Relaxed surfaces of Al5Mo7N14 (C2221)

Miller indices refer to the conventional cell with roughly a = 19.9 Å, b = 4.9 Å, c = 10.2 Å. A slab's termination, or an adsorbate's site, needn't be the most stable one. Unless it was free, the lattice is the bulk crystal's, which may come from another functional.

A (201) slab (20 Al, 28 Mo and 56 N atoms), relaxed in r2SCAN with the first 39 atoms held:
104
Lattice="4.9256 0 0 -2.4628 14.2271 0 0 0 28.3649" pbc="T T F"
Al 2.463 13.577 11.582
Mo -0.829 9.714 11.918
N -1.629 11.705 11.855
N 3.325 7.736 12.037
Al 2.463 5.903 12.154
N 1.589 4.096 12.251
Mo 0.874 2.098 12.407
N 1.589 0.1 12.563
Al 0 12.52 12.661
N 0.862 10.686 12.777
Mo 1.634 8.709 12.896
N 0.834 6.718 12.959
Al 0 4.846 13.232
N 4.195 3.031 13.339
Mo 3.257 1.115 13.384
N 1.629 13.341 13.459
Al 2.463 11.461 13.74
N 3.203 9.66 13.844
Mo -0.787 7.765 13.94
N 3.337 5.842 13.963
N 1.601 2 14.402
Mo 0.787 0.116 14.487
N -0.862 12.44 14.496
N 0.894 8.602 14.903
N 0.73 4.776 15.049
Mo 1.669 6.683 14.961
Al 0 2.903 15.215
N 4.031 1.096 15.304
N 1.722 11.394 15.544
Mo 0.829 13.318 15.451
Al 2.463 9.508 15.733
N 3.325 7.718 15.826
Mo -0.874 5.726 15.963
N 3.325 3.733 16.101
Al 2.463 1.943 16.194
N 1.722 0.057 16.383
Mo -1.634 12.36 16.476
N -0.894 10.355 16.622
Al 0 8.548 16.712
N -1.089 9.013 7.317
N -0.854 5.496 7.437
Mo 3.219 7.245 7.544
N 1.02 1.357 7.837
N -1.719 11.927 7.958
N 1.483 7.91 8.111
Al 2.603 10.126 8.115
Mo -0.786 13.845 8.072
Mo 0.814 6.056 8.38
N 1.676 4.156 8.484
Al 2.371 2.353 8.641
N 3.355 0.396 8.653
Al 0.037 8.944 8.891
N 0.899 10.697 8.915
Mo 1.602 12.743 8.923
Mo 3.255 5.124 9.343
N -0.792 7.092 9.32
Al -0.054 1.326 9.451
N 4.008 3.104 9.463
N -1.692 13.688 9.837
N -1.543 9.854 9.93
Mo -0.77 11.766 9.881
Mo 0.774 4.086 10.344
N 1.578 5.989 10.34
N 1.599 2.211 10.453
Mo 1.683 10.657 10.86
N 0.897 12.585 10.877
Al -0.005 6.986 11.044
N 0.755 8.779 10.991
Mo 3.261 3.095 11.417
N -0.851 5.085 11.362
N 4.185 1.185 11.486
N 0.738 6.65 16.876
N 0.878 2.845 17
Mo 1.653 4.752 16.955
N 1.602 13.214 17.38
N 1.599 9.436 17.527
Mo 0.794 11.33 17.457
N 3.329 5.59 17.884
N 3.201 1.798 18.037
Mo 4.129 3.684 17.969
Al 0.017 14.192 18.194
N -0.859 12.306 18.442
Mo -1.65 10.316 18.538
N -0.7 8.391 18.557
Al 0.107 6.633 18.875
Mo 1.627 2.732 19.004
N 0.871 4.733 18.962
N 0.863 0.762 19.107
N 1.597 11.359 19.442
Mo 0.899 9.318 19.521
Al 2.426 13.14 19.513
Al 2.565 5.659 19.631
N 1.699 7.38 19.755
Mo 4.092 1.706 19.94
N 3.244 3.665 19.891
N 0.777 13.997 19.951
Al -0.08 12.071 20.291
Mo 3.327 8.314 20.364
N -0.695 10.197 20.424
N -0.829 6.205 20.549
Al -0.166 4.439 20.67
Mo 1.629 0.708 20.946
N 0.68 2.688 20.947
N -1.396 13.128 21.133

A (201) slab (20 Al, 28 Mo and 56 N atoms), relaxed in r2SCAN with the first 39 atoms held:
104
Lattice="4.9256 0 0 -2.4628 14.2271 0 0 0 28.3968" pbc="T T F"
N 0.862 0.765 11.536
N 1.589 11.351 11.75
Al 2.463 13.159 11.652
Mo 0.874 9.353 11.906
N 1.589 7.356 12.062
Al 2.463 5.548 12.159
N 3.325 3.715 12.276
Mo 4.097 1.737 12.395
N 0.834 13.973 12.458
Al 0 12.101 12.731
N -0.73 10.287 12.837
Mo 3.257 8.37 12.883
N -0.834 6.37 12.958
Al 0 4.49 13.239
N 0.741 2.688 13.343
Mo 1.675 0.793 13.439
N -1.589 13.097 13.461
N 1.601 9.256 13.901
N 1.601 5.468 13.995
Mo 0.787 7.371 13.985
N 3.357 1.63 14.402
N 0.73 12.031 14.547
Mo 1.669 13.938 14.46
Al 0 10.158 14.713
N -0.894 8.351 14.803
Mo 3.292 6.346 14.95
N -0.741 4.422 15.042
Al 0 2.537 15.231
N 0.862 0.746 15.324
Mo -0.874 12.981 15.462
N -1.601 10.988 15.599
Al 2.463 9.198 15.693
N 1.722 7.313 15.881
Mo 0.829 5.389 15.974
N 1.569 3.384 16.121
Al 2.463 1.577 16.211
N 0.73 13.931 16.376
N 0.894 10.105 16.522
Mo 1.669 12.024 16.464
N 1.117 8.621 7.317
N 3.892 1.248 7.464
N 0.671 4.746 7.455
Mo 1.692 6.831 7.541
Al -0.164 2.942 7.703
N 1.769 11.615 7.931
Mo 1.039 13.599 7.969
N 3.4 7.539 8.089
Al 2.338 9.771 8.101
Mo -0.879 5.691 8.402
N 3.228 3.714 8.487
Al 2.477 1.847 8.658
N 1.835 0.068 8.843
Al -0.052 8.581 8.865
N -0.895 10.367 8.903
Mo -1.586 12.445 8.9
N 0.753 6.68 9.293
N 0.886 2.82 9.389
Mo 1.645 4.751 9.374
Mo 0.803 11.39 9.823
N 1.603 9.496 9.922
N 1.656 13.306 9.871
Mo 4.126 3.68 10.382
N 3.339 5.605 10.37
N 3.215 1.806 10.517
Al 0.016 14.198 10.605
Mo -1.652 10.354 10.893
N -0.815 12.344 10.884
Al -0.013 6.646 11.046
N -0.742 8.449 10.975
Mo 1.628 2.74 11.422
N 0.825 4.712 11.374
Mo 3.251 4.358 16.949
N -0.861 6.241 16.878
N 4.054 2.475 17.026
N -1.595 12.843 17.409
N 3.222 9.054 17.54
Mo -0.784 10.945 17.486
Al 2.49 7.227 17.686
N 1.601 5.336 17.936
Mo 0.787 3.359 18.032
N 1.724 1.456 18.062
Al -0.019 13.827 18.199
N 0.853 11.961 18.436
Mo 1.659 9.985 18.515
N 0.881 8.008 18.59
N 4.037 4.371 18.914
Mo 3.313 2.361 19.035
Al -0.034 6.17 18.989
N 4.046 0.359 19.105
N 3.248 7.005 19.443
Mo -0.813 8.949 19.438
N -1.585 10.962 19.451
Al 2.476 12.776 19.476
Al 2.375 5.119 19.789
N 1.705 3.278 19.896
N -0.831 13.657 19.949
Mo 0.849 1.367 19.962
Al 0.079 11.659 20.299
Mo 1.644 7.949 20.43
N 0.733 9.83 20.436
N 1.042 6.153 20.616
Mo 3.226 0.308 20.969
N 4.186 1.953 20.971
N 1.383 12.732 21.098

A (110) slab (30 Al, 42 Mo and 84 N atoms), relaxed in r2SCAN:
156
Lattice="10.1599 0 0 0 10.2592 0 0 0 30.7984" pbc="T T F"
Mo 2.561 1.957 7.491
N 3.885 0.642 7.827
N 1.217 0.699 7.817
Mo 2.512 4.749 8.151
N 1.285 3.176 8.539
N 3.899 3.235 8.569
Mo 2.588 7.429 8.766
Al 5.074 1.528 9.04
Al 0.004 1.667 8.979
N 1.231 6.025 9.144
N 3.94 5.889 9.185
Mo 2.53 10.175 9.293
N 6.262 0.084 9.471
N 8.941 0.15 9.452
Al 5.063 4.24 9.743
Mo 7.581 8.866 9.739
N 6.342 2.811 9.858
N 1.22 8.612 9.865
N 3.878 8.636 9.905
N 8.985 2.709 10.123
Mo 2.542 2.776 10.104
Al 0.017 6.954 10.32
Al 5.082 7.096 10.321
N 3.816 1.101 10.46
N 1.183 1.179 10.537
Mo 7.588 1.279 10.481
N 6.183 5.505 10.731
Mo 2.506 5.511 10.754
N 8.932 5.573 10.788
Al 10.147 9.785 10.846
Al 5.083 9.853 10.945
Mo 7.639 4.004 11.063
N 3.832 4.001 11.249
N 8.906 8.303 11.199
N 1.23 3.927 11.321
N 6.323 8.323 11.275
Mo 2.533 8.281 11.464
Al 10.148 2.451 11.654
Mo 7.596 6.746 11.821
N 1.224 6.659 11.867
N 3.842 6.653 11.851
N 6.336 0.717 12.137
Mo 2.574 0.805 12.089
N 8.994 0.792 12.122
Al 5.11 5.136 12.342
Al 10.129 5.146 12.331
Mo 7.65 9.434 12.534
N 3.857 9.537 12.546
N 1.227 9.554 12.528
N 8.905 3.588 12.683
Mo 2.55 3.54 12.831
N 6.321 3.6 12.817
N 1.235 1.925 13.207
Mo 7.635 1.996 13.202
N 3.855 1.95 13.332
N 6.3 6.226 13.49
N 8.938 6.246 13.475
Mo 2.553 6.349 13.481
Al 5.09 0.365 13.665
Al 10.153 0.391 13.668
N 3.925 4.744 13.943
Mo 7.652 4.716 13.925
N 1.225 4.823 13.902
Mo 2.519 9.057 14.133
N 6.294 9.134 14.177
N 8.941 9.14 14.196
Al 5.085 3.073 14.352
Mo 7.616 7.51 14.521
N 6.308 1.604 14.737
N 1.234 7.467 14.704
N 3.84 7.493 14.712
N 8.923 1.526 14.843
Mo 2.523 1.579 14.857
Al 10.154 5.899 15.051
Al 5.078 6.009 15.081
N 3.849 10.208 15.209
N 1.149 0.002 15.279
Mo 7.583 0.017 15.291
Mo 2.503 4.33 15.507
N 6.229 4.345 15.519
N 8.929 4.398 15.589
Al 10.158 8.597 15.718
Al 5.074 8.707 15.748
Mo 7.603 2.768 15.941
N 3.843 2.821 15.956
N 1.228 2.743 16.062
N 6.314 7.139 16.094
N 8.92 7.113 16.087
Mo 2.536 7.096 16.277
Al 0.005 1.274 16.446
N 1.214 5.472 16.622
N 3.861 5.466 16.602
Mo 7.599 5.549 16.666
N 6.305 9.783 16.896
Mo 2.572 9.89 16.874
N 9.005 9.862 16.856
Al 0.01 3.982 17.133
Al 5.073 3.956 17.13
Mo 7.633 8.257 17.317
N 1.22 8.38 17.309
N 3.858 8.36 17.323
N 8.935 2.396 17.467
Mo 2.555 2.351 17.597
N 6.315 2.421 17.592
N 1.241 0.747 17.981
Mo 7.63 0.807 17.967
N 3.825 0.759 18.115
N 6.307 5.052 18.271
N 8.937 5.069 18.252
Mo 2.57 5.172 18.264
Al 0.031 9.47 18.457
Al 5.049 9.46 18.468
Mo 7.654 3.542 18.709
N 1.256 3.629 18.662
N 3.914 3.555 18.676
N 6.304 7.947 18.932
N 8.922 7.953 18.947
Mo 2.516 7.86 18.978
Al 5.068 1.896 19.144
Mo 7.613 6.325 19.334
N 8.912 0.346 19.549
N 6.31 0.42 19.477
N 1.243 6.283 19.523
N 3.826 6.303 19.6
Mo 2.559 0.343 19.735
Al 0.003 4.754 19.853
Al 5.067 4.821 19.952
N 3.852 9.033 20.011
Mo 7.586 9.095 20.044
N 1.103 9.101 20.067
Mo 2.508 3.068 20.318
N 6.263 3.168 20.262
N 8.896 3.246 20.339
Al 0.002 7.51 20.477
Al 5.097 7.652 20.479
N 3.905 1.638 20.675
Mo 7.622 1.57 20.695
N 1.262 1.535 20.94
N 6.3 5.994 20.933
N 8.958 5.97 20.894
Al 10.143 0.107 21.055
Mo 2.501 5.74 21.06
N 3.861 4.197 21.346
N 1.182 4.263 21.328
Mo 7.61 4.431 21.505
N 9.02 8.717 21.613
N 6.311 8.581 21.654
Al 5.084 2.68 21.819
Al 10.154 2.819 21.758
Mo 7.668 7.177 22.033
N 8.979 1.112 22.229
N 6.365 1.171 22.259
Mo 7.592 9.857 22.648
N 6.297 3.648 22.982
N 8.965 3.705 22.971
Mo 7.641 2.39 23.307

A (112) slab (30 Al, 42 Mo and 84 N atoms), relaxed in r2SCAN with the first 62 atoms held:
156
Lattice="10.2592 0 0 -2.3649 13.9527 0 0 0 25.5046" pbc="T T F"
N 1.955 3.949 10.772
Mo 6.33 12.739 10.764
Al 5.133 2.387 10.884
N 2.747 7.753 10.944
Al 3.981 9.369 10.89
N 5.056 11.043 10.898
N 8.322 0.815 10.996
Mo 1.59 5.973 10.963
N 4.746 4.306 11.251
N 5.469 8.129 11.343
Mo -1.161 13.298 11.299
Mo 4.326 6.424 11.409
N 7.968 11.552 11.425
N 0.701 1.374 11.598
N 7.49 4.9 11.771
Mo 1.575 13.715 11.777
Al 0.366 3.318 11.873
N 8.388 8.608 11.866
Al -0.786 10.3 11.879
N 0.334 11.992 11.885
Mo 7.093 6.925 11.999
N 3.599 1.842 12.096
N -0.052 5.249 12.133
Mo 6.74 0.263 12.306
N 0.748 9.057 12.35
Al 3.074 3.777 12.361
N 3.217 12.504 12.429
Mo -0.357 7.311 12.468
N 6.219 2.298 12.573
N 2.831 5.76 12.676
Mo 9.43 0.692 12.815
N 3.646 9.526 12.847
N 5.934 12.844 12.799
Al 6.007 4.275 12.889
Al 4.721 11.233 12.87
Mo 2.359 7.818 12.972
N 9.137 2.791 13.083
N 5.456 6.193 13.143
Mo 1.987 1.146 13.296
Al 8.702 4.731 13.374
N 6.284 10.093 13.441
Al 7.416 11.69 13.356
N -1.582 13.327 13.423
N 1.6 3.166 13.483
Mo 5.176 8.27 13.454
N 8.368 6.688 13.683
Mo 4.704 1.619 13.832
N -1.181 10.548 13.815
N 1.209 13.784 13.809
Mo 7.866 8.752 13.914
Al 0.091 12.187 13.884
N 4.346 3.748 14.001
Mo 7.513 2.063 14.246
N 0.773 7.226 14.254
N 6.238 0.368 14.38
Al 3.95 5.665 14.366
Mo 0.407 9.25 14.445
N 1.565 11.03 14.426
Al 2.799 12.646 14.372
N 7.139 4.093 14.478
N 3.564 7.584 14.733
Mo 0.021 2.623 14.781
N 3.075 0.619 7.374
N 3.841 3.965 7.395
Mo 2.707 2.391 7.769
N 6.78 4.575 7.937
N -0.871 8.22 7.865
Mo 0.02 9.889 7.937
Mo 5.517 3.144 7.978
N -0.529 11.887 8.139
N 8.495 1.713 8.247
N -0.645 5.246 8.433
Al 0.484 6.998 8.423
Mo 2.764 10.392 8.431
N 1.56 8.739 8.502
Al -0.699 13.8 8.451
N 1.059 2.032 8.628
Mo 8.319 3.518 8.633
N 2.367 12.392 8.621
Al 4.37 0.34 8.757
N 1.905 5.762 8.909
N 4.418 9.222 8.948
Mo 5.509 10.886 8.939
Mo 0.804 4.044 9.073
N 7.09 9.595 9.149
N 5.085 12.904 9.116
Al 7.151 0.897 9.295
N 4.023 2.426 9.27
Mo 3.518 4.556 9.396
N 4.821 6.254 9.393
Al 5.774 7.962 9.413
Mo 8.222 11.284 9.397
N 7.959 13.453 9.532
Al 8.541 8.375 9.606
N 6.614 2.915 9.738
Al 9.835 1.428 9.77
N 7.442 6.81 9.919
N -0.402 9.986 9.947
Mo 0.792 11.769 9.853
Mo 6.338 5.002 9.951
N 0.448 13.802 10.021
N 9.522 3.409 10.277
Mo 3.526 12.292 10.331
Mo 9.041 5.487 10.447
N -0.007 7.248 10.362
Al 1.258 8.872 10.42
N 2.398 10.495 10.377
N 5.534 0.435 10.53
N 4.308 11.407 14.806
N 9.135 0.899 14.854
Mo 3.155 9.697 14.874
N -0.476 4.652 15.016
N 6.295 8.21 15.225
Mo 2.771 3.027 15.293
N 7.203 11.947 15.331
N 1.541 1.332 15.382
Mo 5.927 10.243 15.446
N 2.446 5.102 15.526
Al -0.837 6.594 15.455
Al -1.801 13.535 15.536
N -1.251 8.521 15.682
Mo 5.554 3.546 15.795
N -0.371 12.308 15.823
Al 1.881 7.082 15.948
Mo -1.523 10.641 15.923
N 4.416 1.825 15.969
N 5.05 5.59 16.012
N 1.596 9.071 16.129
Mo 8.219 3.97 16.234
Al 5.916 0.459 16.302
N 7.086 2.125 16.35
N 2.506 12.827 16.288
Mo 1.208 11.162 16.429
Al 4.817 7.59 16.501
N 7.98 5.89 16.61
N 4.355 9.511 16.591
Al 8.605 0.946 16.713
Mo 0.801 4.58 16.658
Al 7.442 8.212 16.821
N -0.453 2.804 16.883
N 0.419 6.351 16.917
Mo 3.952 11.568 16.907
N 5.092 13.351 17.057
Al 0.978 1.63 17.239
N 7.213 10.131 17.162
N 10.177 0.07 17.316
Mo 3.497 5.036 17.259
Mo 6.681 12.121 17.258
N 2.3 3.142 17.415
N 3.174 7.125 17.428
Mo 6.34 5.532 17.55
Al 2.816 8.984 17.61
Al 3.997 2.286 17.837
N 5.081 3.863 17.864
N 6.17 7.37 17.886
N 2.517 10.794 18.018

A (111) slab (30 Al, 42 Mo and 84 N atoms), relaxed in r2SCAN with the first 56 atoms held:
156
Lattice="10.2592 0 0 -1.1824 11.2289 0 0 0 27.4741" pbc="T T F"
N 9.551 0.37 11.531
N 1.516 5.97 11.467
N 7.139 8.885 11.482
N 4.828 3.327 11.616
Mo 6.358 1.945 11.804
Mo 2.757 7.642 11.898
Al 3.95 10.414 11.863
N 4.399 6.288 12.142
N 1.955 0.705 12.24
Al 5.904 4.943 12.168
N -0.481 9.229 12.228
Mo 9.049 2.26 12.39
N 7.467 3.682 12.357
N 7.116 6.496 12.599
Mo 5.557 7.953 12.556
N 4.746 0.896 12.807
Al 8.599 5.227 12.771
N 2.417 9.52 12.846
N 0.001 3.999 12.853
Mo 1.59 2.569 13.049
Al -0.817 10.992 13.092
Mo 8.248 8.204 13.173
N -0.4 6.762 13.342
Al 1.273 5.536 13.427
N 5.036 9.805 13.441
N 7.49 1.299 13.485
Mo 4.326 2.86 13.613
N 2.747 4.268 13.584
Al 3.074 0.049 13.698
Mo 0.805 8.486 13.771
N -0.052 1.518 13.938
N 2.391 7.077 13.851
Al 3.981 5.821 14.033
N 5.469 4.502 14.079
N 7.954 10.116 14.079
Mo 7.093 3.153 14.33
Al 6.007 0.358 14.354
Mo 3.521 8.769 14.427
N 2.831 1.836 14.613
N 5.056 7.41 14.56
N 0.417 10.349 14.575
N 8.388 4.795 14.725
Mo 9.902 3.375 14.895
Al 8.702 0.641 14.957
Mo 6.33 9.063 14.958
N 5.456 2.103 15.191
N 7.968 7.73 15.219
N 3.164 10.741 15.248
N 0.748 5.072 15.325
Al 9.473 6.399 15.262
Mo 2.359 3.7 15.531
Mo 9.098 9.429 15.641
N 0.334 8.006 15.793
N 5.957 10.921 15.808
N 8.368 2.406 15.858
N 3.646 5.363 15.943
N 6.192 1.321 7.321
Mo 4.229 5.676 7.592
Al 5.264 8.341 7.629
Mo 6.303 11.203 7.579
N 5.59 4.275 7.79
Al 7.044 2.957 7.928
N 1.696 9.967 7.913
N 8.71 1.676 8.008
N 0.624 7.07 7.96
Mo 10.205 0.277 8.143
N 8.343 4.495 8.114
Mo 6.837 5.822 8.358
N 1.174 1.963 8.541
N 3.605 7.492 8.474
N 4.807 10.041 8.533
Al 9.79 3.235 8.582
Al 0.442 8.824 8.749
Mo 2.682 0.452 8.763
Mo 9.523 6.131 8.857
N 0.8 4.617 9.05
N 6.303 7.733 9.14
Al 3.061 9.335 9.129
N 7.497 10.476 9.143
N 3.881 2.225 9.205
Al 2.34 3.446 9.198
Mo 5.476 0.817 9.253
N 3.572 5.033 9.425
Mo 2.004 6.406 9.384
N -0.128 10.709 9.637
Al 5.095 3.755 9.686
N 9.131 8.076 9.74
N 6.642 2.452 9.777
Mo 8.275 1.111 9.988
Al 5.988 9.555 10.028
Mo 4.711 6.736 10.093
N 6.25 5.355 10.246
N 1.645 8.276 10.231
N 2.829 11.027 10.288
N 9.54 2.746 10.44
Mo 0.808 1.346 10.587
Al 8.698 9.814 10.612
Mo 7.525 7.022 10.652
N 6.636 0.089 10.863
N 9.159 5.692 10.896
N 1.936 3.018 11.044
Al 0.417 4.387 10.951
N 4.37 8.669 10.957
Mo 3.545 1.655 11.197
Mo 0.027 7.392 11.306
Mo 5.15 3.984 16.159
Mo 1.594 9.672 16.24
Al 3.948 1.286 16.326
N 3.218 8.319 16.428
N 9.785 0.028 16.514
Al 4.724 6.951 16.499
N 0.774 2.788 16.55
Mo 7.875 4.333 16.71
N 6.274 5.712 16.691
N 5.948 8.55 16.912
Mo 4.373 9.974 16.854
N 3.504 3.004 17.102
Al 7.417 7.259 17.104
N 2.447 0.3 17.176
N 9.109 6.056 17.153
Al 9.505 1.817 17.414
Mo 0.42 4.639 17.357
Mo 7.075 10.25 17.473
N 8.698 8.807 17.63
N 5.079 0.524 17.709
N 6.323 3.449 17.729
Al 0.114 7.578 17.798
Mo 3.179 4.88 18.028
N 1.599 6.315 18.024
Mo -0.332 10.543 18.082
N 9.03 3.576 18.239
N 1.245 9.105 18.228
Al 2.949 7.924 18.299
N 7.98 0.924 18.373
N 4.274 6.558 18.351
Al 1.909 2.119 18.525
Mo 5.866 5.238 18.702
Mo 2.387 10.901 18.759
N 0.323 1.164 18.866
N 3.881 9.526 18.888
N 1.543 3.954 18.997
N 7.212 6.853 18.991
Al 7.332 2.691 19.129
Mo 8.592 5.373 19.2
Mo 5.164 11.172 19.238
Al 8.223 8.395 19.512
N 6.751 9.824 19.482
N 4.369 4.223 19.553
N 3.162 1.333 19.697
N -0.458 7.012 19.724
Mo 0.939 5.677 19.824
Mo 9.215 0.093 19.869
Al 4.577 2.431 19.929
N -0.976 9.957 20.02
N 7.279 4.41 20.064
N 6.203 1.634 20.222

A (401) slab (30 Al, 42 Mo and 84 N atoms), relaxed in r2SCAN with the first 67 atoms held:
156
Lattice="4.9256 0 0 -2.4628 22.6292 0 0 0 28.8852" pbc="T T F"
N 0.894 9.185 11.736
Mo -0.787 22.006 11.736
N 3.337 12.101 11.761
N 1.722 6.333 12.005
Al 0 19.012 11.981
N 4.185 3.325 12.117
Al 0 13.276 12.142
Mo 0.874 16.144 12.061
N 3.357 0.474 12.387
Mo -0.787 10.282 12.387
N -1.589 20.187 12.361
Mo 0.829 4.536 12.698
N -0.73 17.323 12.652
N 1.589 14.296 12.838
Al 0 1.595 12.889
N 0.834 11.584 12.989
Mo 1.669 21.299 13.045
N 3.203 8.514 13.074
N 4.064 5.67 13.329
Mo -1.669 15.518 13.298
N 1.569 2.679 13.468
Al 2.463 12.611 13.498
N -1.601 22.554 13.54
Al 2.463 6.836 13.739
Mo 1.634 9.714 13.675
N 0.73 19.516 13.728
Mo 3.25 3.866 13.936
N -0.834 13.642 13.998
N 1.601 16.678 13.986
Al 2.463 0.991 14.121
N 3.325 10.907 14.185
Mo -0.874 20.705 14.297
N 0.862 7.874 14.409
Al 0 17.79 14.474
N 4.064 2.104 14.608
N 1.629 5.139 14.596
Mo 0.787 14.916 14.658
Mo -0.829 9.067 14.919
Al 0 11.946 14.856
N 0.73 21.895 14.867
Al 0 6.171 15.096
N -0.894 16.103 15.127
N -1.601 18.857 15.054
Mo 0.794 3.264 15.296
N 1.601 13.112 15.265
N 0.741 10.268 15.52
Mo 1.669 20.112 15.549
N 3.297 7.197 15.605
Al 2.463 17.187 15.705
N 4.052 4.485 15.757
N 1.733 1.459 15.942
Mo 3.292 14.246 15.896
Mo 1.675 8.499 16.207
N 0.894 18.308 16.207
N -1.589 21.224 16.233
Mo 3.337 2.638 16.533
Al 2.463 5.506 16.452
N 1.722 15.456 16.477
N -0.741 12.448 16.589
Al 0 22.399 16.613
N 0.874 6.681 16.833
N 3.357 9.597 16.858
Mo -0.787 19.405 16.859
N 1.733 3.816 17.124
Mo 0.829 13.659 17.17
N 4.052 0.79 17.309
Al 0 10.718 17.361
N 3.595 2.976 7.262
N 1.79 16.844 7.692
Al 0.089 4.018 7.897
Mo 4.15 1.278 8.004
N 1.004 13.975 7.976
N 1.577 5.115 8.263
Mo -1.845 18.003 8.329
Al 2.378 15.159 8.449
N 0.762 22.124 8.568
N 0.844 2.448 8.672
Mo 1.648 12.397 8.726
Al 2.503 3.439 8.84
Mo 3.04 6.353 8.889
N 1.665 19.256 8.875
N 3.343 13.324 9.034
N -0.913 16.165 8.971
N 0.727 10.518 9.238
Al 0.16 20.412 9.214
Mo 1.673 0.63 9.268
Mo 0.704 17.422 9.404
N 1.582 7.598 9.465
Al -0.053 14.484 9.54
N 4.056 4.521 9.553
N 3.373 1.799 9.763
Al 0.142 8.787 9.946
Mo -0.869 11.622 9.881
N -1.556 21.385 9.889
Mo 0.698 5.829 10.111
N 1.564 15.665 10.156
N -0.824 18.646 10.168
Al 0.056 2.836 10.418
N 0.759 12.811 10.45
N 3.344 9.72 10.541
Mo 1.672 22.586 10.459
N 3.997 6.967 10.616
Al 2.501 19.694 10.599
N 1.572 4.06 10.826
Mo -1.665 16.777 10.812
N 0.772 1.147 11.099
Mo 1.675 10.996 11.099
N 0.847 20.723 11.147
Al 2.483 8.063 11.191
N 1.577 17.975 11.271
Mo 3.272 5.125 11.414
N -0.741 14.982 11.479
N 0.841 20.688 17.446
Mo -0.788 7.788 17.491
N -1.701 17.634 17.501
Mo 0.8 2.001 17.779
N -0.862 14.756 17.75
N 0.863 9.037 18.032
N 1.549 11.831 17.975
Al 2.498 21.712 17.99
N 3.229 5.959 18.141
Mo 1.662 18.829 18.131
Al 2.489 15.935 18.201
N 1.641 0.132 18.422
N 4.029 3.107 18.437
Mo 3.249 12.979 18.413
Mo 1.595 7.141 18.705
N -1.566 20.02 18.699
Al 2.487 9.965 18.823
N 0.889 16.986 18.818
Al 2.408 4.283 19.046
N 1.6 14.256 19.035
N -0.86 11.225 19.096
Mo 3.173 1.35 19.185
N 3.215 8.218 19.349
Mo -0.811 18.143 19.326
Al 0.145 21.008 19.384
N 1.553 2.607 19.623
N 0.886 5.449 19.56
Al -0.016 15.349 19.697
N 1.67 22.149 19.713
Mo 0.73 12.392 19.828
Mo 4.104 6.363 19.864
N -1.664 16.308 19.94
N 0.734 19.29 20.02
Al -0.085 3.602 20.147
N -0.868 13.656 20.233
Mo 0.627 0.763 20.26
N 1.768 10.673 20.43
N 3.465 4.792 20.616
Mo 1.644 17.519 20.589
Al 2.409 14.703 20.818
N 4.254 1.922 20.899
Mo 3.106 11.859 20.942
N 1.021 15.911 21.303
N 1.819 13.056 21.539
